Relaxed structures: Pm-3m BaNbO3(100) on Fm-3m Co(111)

3 cells of BaNbO3(100) on 10 of Co(111), with [010] along [1-21]; the film is strained by +5.0% and +1.0% in the plane and −1.4% along its normal. The learned potential PET-MAD placed the film on the substrate, for up to three pairs of terminations. DFT then relaxed up to 6 Å on each side of the interface, with the rest of the substrate held and the rest of the film rigid, and the same atoms of each slab alone.

The interface (9 Ba, 60 Co, 9 Nb and 27 O atoms), relaxed in r2SCAN+rVV10:
105
Lattice="0 4.2894 0 -12.3824 0 0 0 0 35.84" pbc="T T F"
Co -11.144 0.715 6.718
Co -8.668 0.715 6.718
Co -6.191 0.715 6.718
Co -3.715 0.715 6.718
Co -1.238 0.715 6.718
Co -9.906 2.86 6.718
Co -7.429 2.86 6.718
Co -4.953 2.86 6.718
Co -2.477 2.86 6.718
Co 0 2.86 6.718
Co -9.906 1.43 8.74
Co -7.429 1.43 8.74
Co -4.953 1.43 8.74
Co -2.477 1.43 8.74
Co 0 1.43 8.74
Co -11.144 3.575 8.74
Co -8.668 3.575 8.74
Co -6.191 3.575 8.74
Co -3.715 3.575 8.74
Co -1.238 3.575 8.74
Co -9.906 0 10.762
Co -7.429 0 10.762
Co -4.953 0 10.762
Co -2.477 0 10.762
Co 0 0 10.762
Co -11.144 2.145 10.762
Co -8.668 2.145 10.762
Co -6.191 2.145 10.762
Co -3.715 2.145 10.762
Co -1.238 2.145 10.762
Co -11.151 0.691 12.783
Co -8.657 0.689 12.783
Co -6.195 0.677 12.797
Co -3.712 0.701 12.771
Co -1.231 0.676 12.798
Co -9.903 2.849 12.765
Co -7.423 2.816 12.788
Co -4.967 2.836 12.768
Co -2.457 2.834 12.769
Co -0.003 2.816 12.788
Co -9.901 1.419 14.749
Co -3.707 3.508 14.702
Co -4.97 1.397 14.799
Co -2.45 1.393 14.807
Co -11.182 3.505 14.786
Co -8.619 3.5 14.793
Co -7.407 1.337 14.924
Co -0.015 1.341 14.92
Co -6.219 3.483 14.885
Co -1.202 3.485 14.893
Co -9.895 4.25 16.594
Co -11.114 2.061 16.739
Co -3.707 2.078 16.686
Co -4.895 4.2 16.662
Co -2.516 4.196 16.679
Co -8.685 2.054 16.757
Co -6.128 1.997 16.975
Co -1.281 1.992 17.008
Co -12.294 4.165 17.007
Co -7.48 4.16 17.018
Nb -9.838 3.931 18.869
Nb -5.649 3.959 18.945
Nb -1.657 3.968 18.953
O -9.834 2.024 19.142
O -5.746 1.989 19.117
O -1.575 1.982 19.125
O -11.929 4.103 19.069
O -7.765 4.108 19.076
O -3.662 4.046 19.453
Ba -11.904 1.881 20.929
Ba -7.78 1.881 20.938
Ba -3.654 1.875 21.025
O -9.85 4.124 21.08
O -5.787 4.083 21.111
O -1.521 4.076 21.108
Nb -9.843 4.03 23.039
O -9.842 1.914 23.089
O -5.721 1.9 23.103
O -1.58 1.898 23.101
O -11.897 4.031 23.117
O -7.789 4.032 23.116
Nb -5.725 4.028 23.051
O -3.651 4.027 23.099
Nb -1.576 4.028 23.051
Ba -11.907 1.892 25.039
Ba -7.78 1.892 25.039
Ba -3.652 1.892 25.039
O -9.842 4.04 25.091
O -5.714 4.04 25.091
O -1.587 4.04 25.091
O -9.839 1.895 27.117
O -5.711 1.895 27.117
O -1.584 1.895 27.117
O -11.904 4.041 27.099
Nb -9.84 4.041 27.121
O -7.776 4.041 27.099
Nb -5.712 4.041 27.121
O -3.649 4.041 27.099
Nb -1.585 4.041 27.121
Ba -11.897 1.896 28.925
Ba -7.769 1.896 28.925
Ba -3.642 1.896 28.925
O -9.847 4.034 29.08
O -5.72 4.034 29.08
O -1.592 4.034 29.08

The strained slab of Pm-3m BaNbO3(100) alone (9 Ba, 9 Nb and 27 O atoms), relaxed in r2SCAN+rVV10:
45
Lattice="0 4.2894 0 -12.3824 0 0 0 0 23.04" pbc="T T F"
O -11.903 3.971 6.528
O -7.774 3.969 6.528
O -3.646 3.971 6.527
O -9.838 1.783 6.551
O -5.71 1.781 6.552
O -1.583 1.873 6.551
Nb -1.583 3.93 6.595
Nb -9.838 4.003 6.595
Nb -5.71 4.005 6.595
Ba -11.902 1.823 8.393
Ba -7.775 1.837 8.392
Ba -3.647 1.823 8.395
O -9.839 3.955 8.486
O -5.71 3.954 8.487
O -1.583 3.983 8.486
O -9.839 1.821 10.517
O -5.71 1.821 10.517
O -1.584 1.827 10.517
O -11.902 3.968 10.51
Nb -9.838 3.967 10.507
O -7.774 3.967 10.51
Nb -5.711 3.967 10.507
O -3.647 3.968 10.51
Nb -1.583 3.97 10.507
Ba -11.902 1.822 12.485
Ba -7.775 1.822 12.485
Ba -3.647 1.822 12.485
O -9.837 3.97 12.537
O -5.709 3.97 12.537
O -1.582 3.97 12.537
O -11.899 3.97 14.545
O -7.771 3.97 14.545
O -3.644 3.97 14.545
O -9.834 1.825 14.563
O -5.707 1.825 14.563
O -1.579 1.825 14.563
Nb -9.835 3.971 14.566
Nb -5.707 3.971 14.566
Nb -1.58 3.971 14.566
Ba -11.892 1.826 16.37
Ba -7.764 1.826 16.37
Ba -3.637 1.826 16.37
O -9.843 3.964 16.525
O -5.715 3.964 16.525
O -1.588 3.964 16.525

The interface (9 Ba, 60 Co, 9 Nb and 27 O atoms), relaxed in r2SCAN+rVV10:
105
Lattice="0 4.2894 0 -12.3824 0 0 0 0 38.4" pbc="T T F"
Co -11.144 0.715 7.633
Co -8.668 0.715 7.633
Co -6.191 0.715 7.633
Co -3.715 0.715 7.633
Co -1.238 0.715 7.633
Co -9.906 2.86 7.633
Co -7.429 2.86 7.633
Co -4.953 2.86 7.633
Co -2.477 2.86 7.633
Co 0 2.86 7.633
Co -9.906 1.43 9.655
Co -7.429 1.43 9.655
Co -4.953 1.43 9.655
Co -2.477 1.43 9.655
Co 0 1.43 9.655
Co -11.144 3.575 9.655
Co -8.668 3.575 9.655
Co -6.191 3.575 9.655
Co -3.715 3.575 9.655
Co -1.238 3.575 9.655
Co -9.906 0 11.677
Co -7.429 0 11.677
Co -4.953 0 11.677
Co -2.477 0 11.677
Co 0 0 11.677
Co -11.144 2.145 11.677
Co -8.668 2.145 11.677
Co -6.191 2.145 11.677
Co -3.715 2.145 11.677
Co -1.238 2.145 11.677
Co -11.145 0.71 13.682
Co -8.667 0.711 13.681
Co -6.191 0.708 13.683
Co -3.716 0.711 13.682
Co -1.238 0.709 13.682
Co -9.906 2.853 13.675
Co -7.43 2.853 13.676
Co -4.953 2.853 13.676
Co -2.477 2.853 13.675
Co 0 2.854 13.677
Co -9.91 1.422 15.713
Co -7.424 1.429 15.715
Co -4.96 1.428 15.715
Co -2.473 1.423 15.713
Co -0.001 1.432 15.714
Co -11.141 3.559 15.7
Co -8.671 3.566 15.693
Co -6.191 3.554 15.706
Co -3.713 3.566 15.693
Co -1.242 3.559 15.701
Co -9.906 4.282 17.646
Co -7.431 4.283 17.628
Co -4.954 4.283 17.631
Co -2.477 4.282 17.646
Co -0.001 4.285 17.619
Co -11.138 2.14 17.691
Co -8.67 2.138 17.659
Co -6.191 2.14 17.724
Co -3.714 2.137 17.658
Co -1.245 2.14 17.695
Ba -12.346 4.228 20.715
Ba -8.209 4.235 20.715
Ba -4.098 4.226 20.717
O -10.31 2.09 20.928
O -6.16 2.095 20.924
O -2.003 2.114 20.928
Nb -10.283 2.09 22.777
Nb -6.155 2.086 22.776
Nb -2.027 2.074 22.777
O -10.28 4.231 22.832
O -6.155 4.235 22.827
O -2.03 4.247 22.831
O -12.347 2.085 22.876
O -8.222 2.087 22.853
O -4.09 2.085 22.85
O -10.28 2.089 24.839
O -6.156 2.091 24.834
O -2.034 2.096 24.838
Ba -12.346 4.232 24.832
Ba -8.219 4.234 24.833
Ba -4.091 4.231 24.833
Nb -10.283 2.09 26.849
Nb -6.155 2.09 26.849
Nb -2.028 2.09 26.849
O -12.348 2.09 26.853
O -8.221 2.09 26.853
O -4.093 2.09 26.853
O -10.282 4.235 26.853
O -6.154 4.235 26.853
O -2.027 4.235 26.853
O -10.283 2.069 28.881
O -6.156 2.069 28.881
O -2.028 2.069 28.881
Ba -12.353 4.273 28.933
Ba -8.225 4.273 28.933
Ba -4.098 4.273 28.933
O -12.349 2.114 30.845
O -8.222 2.114 30.845
O -4.094 2.114 30.845
Nb -10.288 2.211 30.784
Nb -6.16 2.211 30.784
Nb -2.033 2.211 30.784
O -10.287 4.149 30.833
O -6.16 4.149 30.833
O -2.032 4.149 30.833

The strained slab of Pm-3m BaNbO3(100) alone (9 Ba, 9 Nb and 27 O atoms), relaxed in r2SCAN+rVV10:
45
Lattice="0 4.2894 0 -12.3824 0 0 0 0 23.04" pbc="T T F"
O -10.283 2.085 6.544
O -6.155 2.085 6.544
O -2.028 2.085 6.544
Ba -12.341 4.234 6.65
Ba -8.214 4.235 6.65
Ba -4.087 4.235 6.65
O -12.345 2.088 8.498
Nb -10.28 2.088 8.471
O -8.217 2.088 8.497
Nb -6.152 2.088 8.471
O -4.09 2.088 8.498
Nb -2.025 2.088 8.471
O -10.28 4.232 8.477
O -6.152 4.232 8.478
O -2.025 4.232 8.478
O -10.281 2.087 10.488
O -6.154 2.087 10.488
O -2.027 2.087 10.488
Ba -12.344 4.232 10.568
Ba -8.217 4.232 10.568
Ba -4.089 4.231 10.568
O -12.346 2.086 12.53
Nb -10.281 2.086 12.527
O -8.219 2.086 12.53
Nb -6.153 2.086 12.527
O -4.091 2.086 12.53
Nb -2.026 2.086 12.527
O -10.28 4.231 12.531
O -6.152 4.231 12.531
O -2.025 4.231 12.531
O -10.281 2.066 14.559
O -6.154 2.066 14.559
O -2.026 2.066 14.559
Ba -12.35 4.269 14.611
Ba -8.223 4.269 14.611
Ba -4.096 4.269 14.611
O -12.347 2.11 16.523
O -8.219 2.11 16.523
O -4.092 2.11 16.523
Nb -10.285 2.207 16.462
Nb -6.158 2.207 16.462
Nb -2.03 2.207 16.462
O -10.285 4.145 16.511
O -6.157 4.145 16.511
O -2.03 4.145 16.511
